Relaxed structures from a DFT study of B substituting for Si at the coincidence interface of B20 CoSi(001) with Ta-terminated WC-type TaN(0001)

They can include metastable forms and reference structures, such as a clean host or a free molecule. Learned potentials proposed many of the starting structures, and made any amorphous part.

A slab (BCo80N63Si79Ta84, net moment 3.6 μB), relaxed in r2SCAN with the first 74 atoms held:
307
Lattice="8.7644 0 0 -4.3822 17.5288 0 0 0 33.45" pbc="T T F"
N 7.292 2.448 13.733
N 1.429 2.474 13.706
N 4.379 2.505 13.719
N -0.018 4.941 13.67
N 2.913 4.954 13.697
N 5.825 4.983 13.695
N -1.473 7.415 13.727
N 1.437 7.44 13.696
N 0.001 9.927 13.716
N 5.828 0.007 13.765
N 4.38 7.473 13.751
N 2.921 9.933 13.775
N 5.842 9.959 13.778
N -1.463 12.439 13.833
N 1.44 12.474 13.785
N 0.008 15.025 13.794
N -1.473 17.503 13.765
N 4.363 17.49 13.776
N 4.381 12.469 13.867
N -2.93 14.991 13.857
N 2.909 14.967 13.851
Ta 2.89 1.722 15.095
Ta 7.297 4.138 15.067
Ta 2.886 6.648 15.109
Ta -1.422 9.074 15.103
Ta 0.023 1.628 15.238
Ta 1.437 4.118 15.25
Ta 4.364 4.226 15.189
Ta 0.008 6.552 15.202
Ta 2.894 11.606 15.223
Ta -1.439 14.159 15.224
Ta -0.01 16.723 15.237
Ta 2.881 16.682 15.194
Ta 5.803 1.726 15.277
Ta 5.821 6.644 15.283
Ta 1.441 9.048 15.258
Ta 4.381 9.159 15.267
Ta 0.008 11.543 15.253
Ta 1.414 14.095 15.29
Ta 5.857 11.592 15.386
Ta 4.412 14.145 15.418
Ta -2.922 16.674 15.365
Co 3.571 2.941 17.19
Co 7.95 3.071 17.195
Co 3.635 7.631 17.232
Co -0.873 7.708 17.216
Si 7.155 0.812 17.318
Si 2.756 5.24 17.264
Si 7.116 5.425 17.272
Si 2.671 0.666 17.35
Si 2.774 9.882 17.358
Si -1.777 9.964 17.398
Co 3.743 12.031 17.443
Co -0.918 12.128 17.419
Co -0.904 16.055 17.429
Co 3.705 16.214 17.409
Si 2.769 14.113 17.507
Si 1.381 12.011 17.594
Si -1.949 14.087 17.613
Si 1.373 16.198 17.593
Si 1.377 7.549 17.685
Si 1.378 2.992 17.815
Si 5.741 3.105 17.772
Co 0.522 5.383 17.993
Co 4.878 5.384 18.036
Si 5.742 7.591 17.963
Co 0.504 9.844 18.002
Co 4.888 0.867 18.053
Co 0.491 0.895 18.177
Co 0.541 14.1 18.211
Si -3.023 16.18 18.212
Co 4.858 9.792 18.264
Si 5.747 11.91 18.281
Co 4.791 14.097 18.467
Ta -0.011 1.605 6.521
Ta 2.911 1.606 6.519
Ta 5.832 1.606 6.52
Ta 1.45 4.12 6.5
Ta 4.372 4.12 6.501
Ta 7.293 4.12 6.5
Ta -0.01 6.638 6.503
Ta 2.912 6.638 6.505
Ta 5.832 6.639 6.506
Ta 1.452 9.15 6.526
Ta -1.471 9.15 6.527
Ta 4.373 9.15 6.531
Ta -0.01 16.633 6.549
Ta -0.009 11.65 6.553
Ta 2.914 11.65 6.557
Ta 5.833 11.65 6.559
Ta -1.471 14.141 6.567
Ta 1.452 14.141 6.565
Ta 4.373 14.141 6.571
Ta -2.932 16.632 6.553
Ta 2.912 16.632 6.551
N 1.449 2.449 7.983
N 4.372 2.449 7.983
N 7.293 2.448 7.983
N -0.011 4.961 7.968
N 2.911 4.962 7.969
N 5.832 4.962 7.97
N -1.471 7.473 7.981
N 1.451 7.473 7.98
N 4.373 7.474 7.984
N -0.009 9.979 8.008
N 2.914 9.98 8.012
N 5.833 9.98 8.014
N -1.471 12.477 8.037
N 1.453 12.477 8.035
N 4.374 12.478 8.041
N -2.932 14.971 8.042
N -0.01 14.971 8.037
N 2.914 14.971 8.04
N -1.472 17.47 8.013
N 1.451 17.47 8.013
N 4.372 17.469 8.015
Ta -0.011 1.618 9.41
Ta 2.91 1.619 9.406
Ta 5.832 1.619 9.409
Ta 1.45 4.126 9.386
Ta 4.371 4.127 9.386
Ta 7.293 4.126 9.384
Ta -0.01 6.635 9.389
Ta 2.912 6.636 9.391
Ta 5.832 6.636 9.394
Ta -1.47 9.142 9.415
Ta 1.452 9.142 9.415
Ta 4.373 9.143 9.423
Ta -0.009 11.644 9.446
Ta -2.932 16.642 9.449
Ta -0.01 16.644 9.441
Ta 2.912 16.643 9.445
Ta 2.914 11.645 9.453
Ta 5.834 11.645 9.458
Ta -1.471 14.144 9.464
Ta 1.452 14.144 9.46
Ta 4.374 14.143 9.473
N 7.291 2.449 10.849
N 1.445 2.458 10.848
N 4.374 2.459 10.848
N -0.008 4.959 10.83
N 2.909 4.96 10.833
N 5.829 4.967 10.833
N -1.474 7.462 10.847
N 1.449 7.468 10.844
N 4.375 7.471 10.854
N -0.005 9.97 10.873
N 2.915 9.971 10.885
N 5.831 9.977 10.888
N -1.473 12.474 10.918
N 1.453 12.477 10.909
N 4.378 12.478 10.93
N -2.933 14.976 10.931
N -0.009 14.978 10.913
N 2.916 14.972 10.923
N -1.475 17.475 10.885
N 1.45 17.483 10.885
N 4.374 17.475 10.892
Ta -0.015 1.62 12.309
Ta 2.909 1.627 12.287
Ta 5.83 1.63 12.315
Ta 1.448 4.129 12.283
Ta 4.371 4.137 12.278
Ta 7.288 4.126 12.259
Ta -0.012 6.624 12.279
Ta 2.912 6.63 12.274
Ta 5.829 6.634 12.3
Ta -1.472 9.128 12.297
Ta 1.456 9.131 12.315
Ta 4.377 9.137 12.333
Ta -0.007 11.636 12.345
Ta 2.91 16.648 12.345
Ta -0.01 16.66 12.341
Ta 2.917 11.637 12.357
Ta 5.835 11.64 12.387
Ta -1.467 14.144 12.375
Ta 1.453 14.145 12.37
Ta 4.375 14.142 12.411
Ta -2.934 16.648 12.371
Co 2.659 4.356 19.347
Co 7.03 4.379 19.319
Si 3.554 2.197 19.436
Si 7.915 2.229 19.431
Si 3.535 6.64 19.415
Si -0.822 6.659 19.399
Co -1.704 8.83 19.436
Co 2.615 8.78 19.387
Co 2.618 17.488 19.429
Si -0.8 11.051 19.542
Co -1.683 17.491 19.516
Si 3.512 11.032 19.583
Co 2.611 13.12 19.561
Si -0.809 15.347 19.625
Si 3.477 15.402 19.634
Co -1.719 13.169 19.668
Si 0.52 4.417 20.171
Si 4.905 4.427 20.19
Si 0.513 8.827 20.217
Si 4.91 0.019 20.289
Si 0.516 0.052 20.33
Co 1.417 2.173 20.325
Co 5.786 2.162 20.292
Co 1.4 6.554 20.296
Co 5.798 6.57 20.282
Si 4.908 8.812 20.307
Co 1.397 10.927 20.44
Si 0.523 13.174 20.373
Co 5.783 10.954 20.468
Si 4.884 13.199 20.507
Co -2.989 15.327 20.537
Co 1.39 15.303 20.476
Co 3.614 3.112 21.576
Co 7.97 3.118 21.56
Si 2.721 5.238 21.616
Si 7.1 5.244 21.609
Co -0.771 7.483 21.58
Co 3.594 7.475 21.589
Si 2.726 0.875 21.696
Si 7.088 0.877 21.684
Si -1.644 9.623 21.706
Si 2.712 9.598 21.71
Co -0.774 11.868 21.739
Co -0.769 16.265 21.729
Co 3.605 16.281 21.709
Co 3.588 11.865 21.751
Si -1.663 14.024 21.831
Si 2.697 14.029 21.809
Si 1.346 3.061 22.442
Si 5.736 3.057 22.446
Co 0.474 5.292 22.489
Co 4.859 5.288 22.498
Si 1.356 7.426 22.462
Si 5.737 7.416 22.462
Co 0.464 0.915 22.564
Co 4.872 0.912 22.559
Co 0.473 9.654 22.579
Co 4.858 9.659 22.585
Si 1.345 11.794 22.583
Si 5.733 11.808 22.602
Si -3.059 16.224 22.608
Si 1.356 16.195 22.562
Co 0.484 14.045 22.669
Co 4.762 14.143 22.723
Co 2.665 4.357 23.774
Co 7.05 4.363 23.776
Co -1.723 8.718 23.818
Co 2.663 8.724 23.84
Co 2.709 17.454 23.837
Si 3.564 2.238 23.873
Si 7.937 2.235 23.87
Si -0.821 6.591 23.87
Si 3.559 6.593 23.872
Co -1.739 13.131 23.923
Co 2.66 13.117 23.899
Co -1.698 17.526 23.854
Si -0.825 10.971 23.96
Si 3.557 10.959 23.974
Si -0.824 15.375 23.973
B 3.536 15.448 24.009
Si 0.542 0.034 24.718
Si 4.949 0.042 24.719
Co 1.428 2.197 24.695
Co 5.819 2.195 24.692
Si 0.542 4.422 24.671
Si 4.927 4.421 24.672
Co 1.424 6.562 24.695
Co 5.806 6.565 24.697
Si 0.544 8.787 24.723
Si 4.929 8.787 24.73
Co 1.52 15.322 24.73
Co 1.419 10.947 24.787
Co 5.811 10.935 24.777
Si 0.548 13.186 24.795
Si 4.892 13.21 24.797
Co -2.968 15.346 24.783
Co 3.573 16.243 25.95
Co 3.565 3.133 25.971
Co 7.949 3.128 25.967
Co -0.818 7.491 25.985
Co 3.567 7.487 25.991
Co -0.799 16.29 26.031
Co -0.816 11.877 26.059
Co 3.567 11.871 26.061
Si 7.087 0.883 26.241
Si 2.688 5.266 26.246
Si 7.071 5.263 26.242
Si 2.7 0.908 26.266
Si -1.688 9.627 26.301
Si 2.696 9.624 26.296
Si -1.681 14.049 26.322
Si 2.708 14.034 26.303
Co 0.506 0.954 26.833
Co 4.904 0.96 26.827
Co 0.5 5.318 26.811
Co 4.885 5.317 26.809
Si 1.323 3.124 26.857
Si 5.713 3.126 26.854
Si 1.327 7.475 26.878
Si 5.708 7.474 26.884
Co 0.505 9.688 26.867
Co 4.891 9.684 26.878
Si 1.335 11.888 26.94
Si 5.705 11.875 26.939
Co 0.515 14.108 26.89
Co 4.894 14.104 26.909
Si -3.062 16.283 26.904
Si 1.356 16.277 26.886

A slab (BCo80N63Si79Ta84, net moment 1.4 μB), relaxed in r2SCAN with the first 74 atoms held:
307
Lattice="8.7644 0 0 -4.3822 17.5288 0 0 0 33.45" pbc="T T F"
N 7.292 2.448 13.733
N 1.429 2.474 13.706
N 4.379 2.505 13.719
N -0.018 4.941 13.67
N 2.913 4.954 13.697
N 5.825 4.983 13.695
N -1.473 7.415 13.727
N 1.437 7.44 13.696
N 0.001 9.927 13.716
N 5.828 0.007 13.765
N 4.38 7.473 13.751
N 2.921 9.933 13.775
N 5.842 9.959 13.778
N -1.463 12.439 13.833
N 1.44 12.474 13.785
N 0.008 15.025 13.794
N -1.473 17.503 13.765
N 4.363 17.49 13.776
N 4.381 12.469 13.867
N -2.93 14.991 13.857
N 2.909 14.967 13.851
Ta 2.89 1.722 15.095
Ta 7.297 4.138 15.067
Ta 2.886 6.648 15.109
Ta -1.422 9.074 15.103
Ta 0.023 1.628 15.238
Ta 1.437 4.118 15.25
Ta 4.364 4.226 15.189
Ta 0.008 6.552 15.202
Ta 2.894 11.606 15.223
Ta -1.439 14.159 15.224
Ta -0.01 16.723 15.237
Ta 2.881 16.682 15.194
Ta 5.803 1.726 15.277
Ta 5.821 6.644 15.283
Ta 1.441 9.048 15.258
Ta 4.381 9.159 15.267
Ta 0.008 11.543 15.253
Ta 1.414 14.095 15.29
Ta 5.857 11.592 15.386
Ta 4.412 14.145 15.418
Ta -2.922 16.674 15.365
Co 3.571 2.941 17.19
Co 7.95 3.071 17.195
Co 3.635 7.631 17.232
Co -0.873 7.708 17.216
Si 7.155 0.812 17.318
Si 2.756 5.24 17.264
Si 7.116 5.425 17.272
Si 2.671 0.666 17.35
Si 2.774 9.882 17.358
Si -1.777 9.964 17.398
Co 3.743 12.031 17.443
Co -0.918 12.128 17.419
Co -0.904 16.055 17.429
Co 3.705 16.214 17.409
Si 2.769 14.113 17.507
Si 1.381 12.011 17.594
Si -1.949 14.087 17.613
Si 1.373 16.198 17.593
Si 1.377 7.549 17.685
Si 1.378 2.992 17.815
Si 5.741 3.105 17.772
Co 0.522 5.383 17.993
Co 4.878 5.384 18.036
Si 5.742 7.591 17.963
Co 0.504 9.844 18.002
Co 4.888 0.867 18.053
Co 0.491 0.895 18.177
Co 0.541 14.1 18.211
Si -3.023 16.18 18.212
Co 4.858 9.792 18.264
Si 5.747 11.91 18.281
Co 4.791 14.097 18.467
Ta -0.011 1.605 6.521
Ta 2.911 1.606 6.519
Ta 5.832 1.606 6.52
Ta 1.45 4.12 6.5
Ta 4.372 4.12 6.501
Ta 7.293 4.12 6.5
Ta -0.01 6.638 6.503
Ta 2.912 6.638 6.505
Ta 5.832 6.638 6.506
Ta -1.471 9.15 6.527
Ta 1.452 9.15 6.526
Ta 4.373 9.15 6.531
Ta -0.01 16.633 6.549
Ta -0.009 11.65 6.553
Ta 2.914 11.65 6.557
Ta 5.833 11.65 6.559
Ta -1.471 14.141 6.567
Ta 1.452 14.141 6.565
Ta 4.373 14.141 6.571
Ta -2.932 16.632 6.553
Ta 2.912 16.632 6.551
N 1.449 2.449 7.983
N 4.372 2.449 7.983
N 7.293 2.448 7.983
N -0.011 4.961 7.968
N 2.911 4.962 7.969
N 5.832 4.962 7.97
N -1.471 7.473 7.981
N 1.451 7.473 7.98
N 4.373 7.474 7.984
N -0.009 9.979 8.008
N 2.914 9.98 8.012
N 5.833 9.98 8.014
N -1.471 12.477 8.037
N 1.453 12.477 8.035
N 4.374 12.478 8.041
N -2.932 14.971 8.042
N -0.01 14.971 8.037
N 2.914 14.971 8.04
N -1.472 17.47 8.013
N 1.451 17.47 8.013
N 4.372 17.469 8.015
Ta -0.011 1.618 9.41
Ta 2.91 1.619 9.406
Ta 5.832 1.619 9.409
Ta 1.45 4.126 9.386
Ta 4.371 4.127 9.386
Ta 7.293 4.126 9.384
Ta -0.01 6.635 9.389
Ta 2.912 6.636 9.391
Ta 5.832 6.636 9.394
Ta -1.47 9.142 9.415
Ta 1.452 9.142 9.416
Ta 4.373 9.143 9.423
Ta -0.009 11.644 9.446
Ta -2.932 16.642 9.449
Ta -0.01 16.644 9.441
Ta 2.912 16.643 9.445
Ta 2.914 11.645 9.453
Ta 5.834 11.645 9.458
Ta -1.471 14.144 9.464
Ta 1.452 14.144 9.46
Ta 4.374 14.143 9.473
N 7.291 2.449 10.849
N 1.445 2.458 10.848
N 4.374 2.459 10.848
N -0.008 4.959 10.83
N 2.909 4.96 10.833
N 5.829 4.967 10.833
N -1.473 7.462 10.847
N 1.449 7.468 10.844
N 4.375 7.471 10.854
N -0.005 9.97 10.873
N 2.915 9.971 10.885
N 5.831 9.977 10.888
N -1.473 12.474 10.918
N 1.454 12.477 10.909
N 4.378 12.478 10.93
N -2.933 14.976 10.931
N -0.009 14.978 10.913
N 2.916 14.972 10.923
N -1.475 17.476 10.885
N 1.45 17.483 10.885
N 4.374 17.475 10.892
Ta -0.015 1.62 12.31
Ta 2.909 1.627 12.287
Ta 5.83 1.63 12.315
Ta 1.448 4.129 12.283
Ta 4.371 4.137 12.278
Ta 7.288 4.126 12.259
Ta -0.012 6.624 12.279
Ta 2.912 6.63 12.274
Ta 5.829 6.634 12.3
Ta -1.472 9.127 12.297
Ta 1.456 9.131 12.315
Ta 4.377 9.137 12.333
Ta -0.007 11.636 12.345
Ta 2.91 16.648 12.345
Ta -0.01 16.66 12.341
Ta 2.917 11.637 12.357
Ta 5.835 11.64 12.387
Ta -1.467 14.144 12.375
Ta 1.453 14.145 12.37
Ta 4.375 14.142 12.411
Ta -2.934 16.648 12.371
Co 2.654 4.356 19.347
Co 7.028 4.378 19.321
Si 3.552 2.195 19.438
Si 7.91 2.223 19.433
Si 3.535 6.64 19.414
Si -0.826 6.656 19.398
Co -1.703 8.825 19.432
Co 2.612 8.778 19.384
Co 2.618 17.485 19.428
Si -0.797 11.052 19.533
Co -1.684 17.502 19.516
Si 3.515 11.029 19.58
Co 2.607 13.115 19.562
Si -0.812 15.351 19.625
Si 3.481 15.401 19.647
Co -1.711 13.168 19.66
Si 0.515 4.415 20.173
Si 4.903 4.426 20.192
Si 0.512 8.828 20.213
Si 0.509 0.04 20.336
Si 4.906 0.018 20.292
Co 1.409 2.173 20.325
Co 5.783 2.161 20.296
Co 1.395 6.551 20.296
Co 5.797 6.571 20.284
Si 4.91 8.814 20.307
Co 1.401 10.931 20.436
Si 0.52 13.179 20.378
Co 5.804 10.953 20.454
Si 4.895 13.188 20.497
Co -2.976 15.336 20.507
Co 1.386 15.29 20.498
Co 3.605 3.115 21.577
Co 7.964 3.117 21.562
Si 2.717 5.239 21.617
Si 7.095 5.245 21.611
Co -0.768 7.485 21.581
Co 3.59 7.477 21.583
Si 2.714 0.876 21.701
Si 7.077 0.874 21.69
Si -1.647 9.621 21.699
Si 2.711 9.599 21.707
Co -0.771 11.88 21.73
Co 3.554 11.858 21.729
Co -0.771 16.262 21.737
Co 3.565 16.277 21.721
Si -1.654 14.03 21.825
Si 2.686 14 21.828
Si 1.338 3.063 22.447
Si 5.727 3.061 22.451
Co 0.47 5.301 22.488
Co 4.854 5.294 22.498
Si 1.358 7.429 22.464
Si 5.73 7.421 22.462
Co 0.46 0.925 22.563
Co 4.853 0.922 22.564
Co 0.466 9.647 22.565
Co 4.855 9.667 22.579
Si 1.336 11.797 22.598
Si 5.729 11.813 22.583
Si -3.058 16.215 22.582
Si 1.332 16.199 22.587
Co 4.833 14.053 22.667
Co 0.469 14.011 22.75
Co 2.654 4.369 23.775
Co 7.041 4.374 23.777
Co -1.719 8.726 23.804
Co 2.668 8.729 23.836
Co 7.03 0 23.872
Si 3.544 2.247 23.879
Si 7.923 2.247 23.88
Si -0.824 6.598 23.875
Si 3.556 6.601 23.873
Si -0.804 10.995 23.936
Co -1.724 13.124 23.909
Co -1.729 17.526 23.859
Si 3.544 10.975 23.956
Co 2.567 13.129 23.969
Si -0.844 15.358 23.998
Si 3.53 15.379 23.977
Si 0.517 0.066 24.743
Si 4.902 0.068 24.739
Co 1.41 2.215 24.704
Co 5.792 2.216 24.706
Si 0.532 4.436 24.675
Si 4.917 4.435 24.676
Co 1.421 6.574 24.696
Co 5.803 6.579 24.696
Si 0.547 8.801 24.712
Si 4.928 8.801 24.722
Co 1.42 10.949 24.768
Co 5.822 10.947 24.757
B 0.618 13.223 24.796
Si 4.905 13.189 24.784
Co 1.4 15.311 24.773
Co -2.985 15.361 24.789
Co 3.551 3.151 25.974
Co 7.933 3.153 25.975
Co -0.819 7.517 25.981
Co 3.568 7.501 25.991
Co 3.573 11.876 26.046
Co -0.751 11.957 25.959
Co -0.834 16.307 26.043
Co 3.538 16.297 26.056
Si 7.063 5.287 26.248
Si 2.671 0.93 26.282
Si 7.055 0.926 26.274
Si 2.681 5.285 26.251
Si 2.707 9.637 26.265
Si -1.672 9.677 26.284
Si -1.699 14.044 26.289
Si 2.695 14.041 26.304
Co 0.493 5.344 26.811
Co 4.878 5.339 26.813
Co 0.513 9.728 26.837
Si 1.34 11.952 26.827
Co 0.493 14.091 26.771
Co 0.483 0.986 26.852
Co 4.869 0.983 26.851
Si 1.311 3.149 26.864
Si 5.694 3.146 26.865
Si 1.324 7.503 26.872
Si 5.712 7.497 26.879
Co 4.904 9.706 26.867
Si 5.733 11.887 26.919
Co 4.884 14.11 26.907
Si -3.072 16.304 26.931
Si 1.301 16.289 26.912

A slab (BCo80N63Si79Ta84, net moment 1.3 μB), relaxed in r2SCAN with the first 74 atoms held:
307
Lattice="8.7644 0 0 -4.3822 17.5288 0 0 0 33.45" pbc="T T F"
N 7.292 2.448 13.733
N 1.429 2.474 13.706
N 4.379 2.505 13.719
N -0.018 4.941 13.67
N 2.913 4.954 13.697
N 5.825 4.983 13.695
N -1.473 7.415 13.727
N 1.437 7.44 13.696
N 0.001 9.927 13.716
N 5.828 0.007 13.765
N 4.38 7.473 13.751
N 2.921 9.933 13.775
N 5.842 9.959 13.778
N -1.463 12.439 13.833
N 1.44 12.474 13.785
N 0.008 15.025 13.794
N -1.473 17.503 13.765
N 4.363 17.49 13.776
N 4.381 12.469 13.867
N -2.93 14.991 13.857
N 2.909 14.967 13.851
Ta 2.89 1.722 15.095
Ta 7.297 4.138 15.067
Ta 2.886 6.648 15.109
Ta -1.422 9.074 15.103
Ta 0.023 1.628 15.238
Ta 1.437 4.118 15.25
Ta 4.364 4.226 15.189
Ta 0.008 6.552 15.202
Ta 2.894 11.606 15.223
Ta -1.439 14.159 15.224
Ta -0.01 16.723 15.237
Ta 2.881 16.682 15.194
Ta 5.803 1.726 15.277
Ta 5.821 6.644 15.283
Ta 1.441 9.048 15.258
Ta 4.381 9.159 15.267
Ta 0.008 11.543 15.253
Ta 1.414 14.095 15.29
Ta 5.857 11.592 15.386
Ta 4.412 14.145 15.418
Ta -2.922 16.674 15.365
Co 3.571 2.941 17.19
Co 7.95 3.071 17.195
Co 3.635 7.631 17.232
Co -0.873 7.708 17.216
Si 7.155 0.812 17.318
Si 2.756 5.24 17.264
Si 7.116 5.425 17.272
Si 2.671 0.666 17.35
Si 2.774 9.882 17.358
Si -1.777 9.964 17.398
Co 3.743 12.031 17.443
Co -0.918 12.128 17.419
Co -0.904 16.055 17.429
Co 3.705 16.214 17.409
Si 2.769 14.113 17.507
Si 1.381 12.011 17.594
Si -1.949 14.087 17.613
Si 1.373 16.198 17.593
Si 1.377 7.549 17.685
Si 1.378 2.992 17.815
Si 5.741 3.105 17.772
Co 0.522 5.383 17.993
Co 4.878 5.384 18.036
Si 5.742 7.591 17.963
Co 0.504 9.844 18.002
Co 4.888 0.867 18.053
Co 0.491 0.895 18.177
Co 0.541 14.1 18.211
Si -3.023 16.18 18.212
Co 4.858 9.792 18.264
Si 5.747 11.91 18.281
Co 4.791 14.097 18.467
Ta -0.011 1.605 6.521
Ta 2.911 1.606 6.519
Ta 5.832 1.606 6.52
Ta 1.45 4.12 6.5
Ta 4.372 4.12 6.501
Ta 7.293 4.12 6.5
Ta -0.01 6.638 6.503
Ta 2.912 6.638 6.505
Ta 5.832 6.638 6.506
Ta -1.471 9.15 6.527
Ta 1.452 9.15 6.526
Ta 4.373 9.15 6.531
Ta -0.01 16.633 6.549
Ta -0.009 11.65 6.553
Ta 2.914 11.65 6.557
Ta 5.833 11.65 6.559
Ta -1.471 14.141 6.567
Ta 1.452 14.141 6.565
Ta 4.373 14.141 6.571
Ta -2.932 16.632 6.553
Ta 2.912 16.632 6.551
N 1.449 2.449 7.983
N 4.372 2.449 7.983
N 7.293 2.448 7.983
N -0.011 4.961 7.968
N 2.911 4.962 7.969
N 5.832 4.962 7.97
N -1.471 7.473 7.981
N 1.451 7.473 7.98
N 4.373 7.474 7.984
N -0.009 9.979 8.008
N 2.914 9.98 8.012
N 5.833 9.98 8.014
N -1.471 12.477 8.037
N 1.453 12.477 8.035
N 4.374 12.478 8.041
N -2.932 14.971 8.042
N -0.01 14.971 8.037
N 2.914 14.971 8.04
N -1.472 17.47 8.013
N 1.451 17.47 8.013
N 4.372 17.469 8.015
Ta -0.011 1.618 9.41
Ta 2.91 1.619 9.406
Ta 5.832 1.619 9.409
Ta 1.45 4.126 9.386
Ta 4.371 4.127 9.386
Ta 7.293 4.126 9.384
Ta -0.01 6.635 9.389
Ta 2.912 6.636 9.391
Ta 5.832 6.636 9.394
Ta -1.47 9.142 9.415
Ta 1.452 9.142 9.415
Ta 4.373 9.143 9.423
Ta -0.009 11.644 9.446
Ta -2.932 16.642 9.449
Ta -0.01 16.644 9.441
Ta 2.912 16.643 9.445
Ta 2.914 11.645 9.453
Ta 5.834 11.645 9.458
Ta -1.471 14.144 9.464
Ta 1.452 14.144 9.46
Ta 4.374 14.143 9.473
N 7.291 2.449 10.849
N 1.445 2.458 10.848
N 4.374 2.459 10.848
N -0.008 4.959 10.83
N 2.909 4.96 10.833
N 5.829 4.967 10.833
N -1.474 7.462 10.847
N 1.449 7.468 10.844
N 4.375 7.471 10.854
N -0.005 9.97 10.874
N 2.915 9.971 10.885
N 5.831 9.977 10.888
N -1.473 12.474 10.918
N 1.454 12.477 10.909
N 4.378 12.478 10.93
N -2.933 14.976 10.931
N -0.009 14.978 10.913
N 2.916 14.972 10.923
N -1.475 17.475 10.885
N 1.45 17.483 10.885
N 4.374 17.475 10.892
Ta -0.015 1.62 12.309
Ta 2.909 1.627 12.287
Ta 5.83 1.63 12.315
Ta 1.448 4.129 12.283
Ta 4.371 4.137 12.278
Ta 7.288 4.126 12.259
Ta -0.012 6.624 12.279
Ta 2.912 6.63 12.274
Ta 5.829 6.634 12.3
Ta -1.472 9.127 12.297
Ta 1.456 9.131 12.315
Ta 4.377 9.137 12.333
Ta -0.007 11.636 12.345
Ta 2.91 16.648 12.345
Ta -0.01 16.66 12.341
Ta 2.917 11.637 12.357
Ta 5.835 11.64 12.387
Ta -1.467 14.144 12.375
Ta 1.453 14.145 12.37
Ta 4.375 14.142 12.411
Ta -2.934 16.648 12.371
Co 2.656 4.354 19.346
Co 7.026 4.377 19.32
Si 3.552 2.196 19.437
Si 7.911 2.227 19.434
Si 3.535 6.641 19.414
Si -0.827 6.657 19.398
Co -1.707 8.827 19.432
Co 2.613 8.781 19.384
Co 2.622 17.49 19.43
Si -0.799 11.049 19.537
Co -1.684 17.502 19.518
Si 3.516 11.03 19.581
Co 2.609 13.116 19.561
Si -0.81 15.351 19.624
Si 3.49 15.408 19.644
Co -1.704 13.162 19.663
Si 0.515 4.418 20.169
Si 4.901 4.428 20.191
Si 0.51 8.825 20.216
Si 0.513 0.045 20.338
Si 4.91 0.024 20.292
Co 1.411 2.174 20.325
Co 5.782 2.163 20.299
Co 1.399 6.56 20.285
Co 5.792 6.572 20.282
Si 4.907 8.811 20.31
Co 1.399 10.927 20.435
Si 0.522 13.182 20.38
Co 5.795 10.949 20.453
Si 4.9 13.185 20.495
Co -2.972 15.337 20.509
Co 1.396 15.307 20.482
Co 3.607 3.115 21.577
Co 7.961 3.118 21.563
Si 2.714 5.242 21.609
Si 7.086 5.246 21.606
Co -0.784 7.487 21.575
Co 3.584 7.477 21.589
Si 2.718 0.88 21.705
Si 7.084 0.882 21.692
Si -1.649 9.622 21.704
Si 2.712 9.601 21.712
Co -0.769 11.858 21.732
Co 3.563 11.853 21.729
Co -0.771 16.269 21.729
Co 3.574 16.284 21.722
Si -1.656 14.02 21.823
Si 2.708 14.011 21.802
Si 1.336 3.064 22.445
Si 5.725 3.062 22.454
Co 0.462 5.301 22.463
Co 4.845 5.29 22.506
Si 1.347 7.433 22.452
Si 5.726 7.418 22.464
Co 0.468 0.932 22.569
Co 4.861 0.93 22.57
Co 0.47 9.665 22.573
Co 4.852 9.66 22.587
Si 1.346 11.803 22.586
Si 5.732 11.803 22.592
Si -3.047 16.222 22.582
Si 1.344 16.219 22.58
Co 0.484 14.058 22.67
Co 4.846 14.056 22.666
Co 2.654 4.365 23.764
Co 7.027 4.374 23.773
Co -1.735 8.726 23.819
Co 2.65 8.729 23.843
Co 2.668 0.007 23.871
Co 7.042 0.009 23.876
Si 7.917 2.246 23.884
Si 3.548 2.251 23.888
Si -0.844 6.604 23.856
Si 3.544 6.595 23.874
Co -1.726 13.124 23.928
Co 2.645 13.126 23.925
Si -0.832 10.971 23.962
Si 3.542 10.964 23.971
Si -0.838 15.381 23.972
Si 3.548 15.389 23.985
Si 0.494 4.46 24.6
Si 0.531 0.075 24.729
Co 5.792 2.224 24.721
Co 1.409 2.256 24.746
Si 4.893 4.414 24.695
Co 1.402 6.574 24.675
Co 5.792 6.56 24.702
Si 0.526 8.792 24.719
Si 4.914 8.786 24.73
Si 4.918 0.074 24.755
Co 1.405 10.95 24.791
Co 5.8 10.933 24.777
Si 0.529 13.188 24.807
Si 4.91 13.184 24.796
Co 1.423 15.35 24.797
Co -2.97 15.363 24.793
Co 3.471 3.134 26.005
Co -0.781 3.153 25.974
Co -0.839 7.49 25.983
Co 3.546 7.486 25.99
Co -0.831 11.872 26.07
Co 3.553 11.878 26.068
Co -0.813 16.281 26.052
Co 3.565 16.33 26.065
Si 2.719 0.88 26.209
Si 2.654 5.258 26.239
Si 7.066 0.958 26.304
Si 7.035 5.262 26.287
Si -1.703 9.622 26.302
Si 2.681 9.626 26.293
Si -1.695 14.038 26.327
Si 2.682 14.046 26.345
B 1.234 3.431 26.385
Co 0.483 5.279 26.74
Co 0.529 1.074 26.81
Co 4.844 5.318 26.818
Co 4.881 0.979 26.877
Si 5.684 3.144 26.881
Si 1.307 7.462 26.852
Si 5.686 7.471 26.886
Co 0.49 9.682 26.868
Co 4.874 9.681 26.882
Si 1.32 11.883 26.946
Si 5.688 11.873 26.946
Co 0.494 14.105 26.918
Co 4.877 14.119 26.905
Si -3.057 16.316 26.925
Si 1.325 16.298 26.947
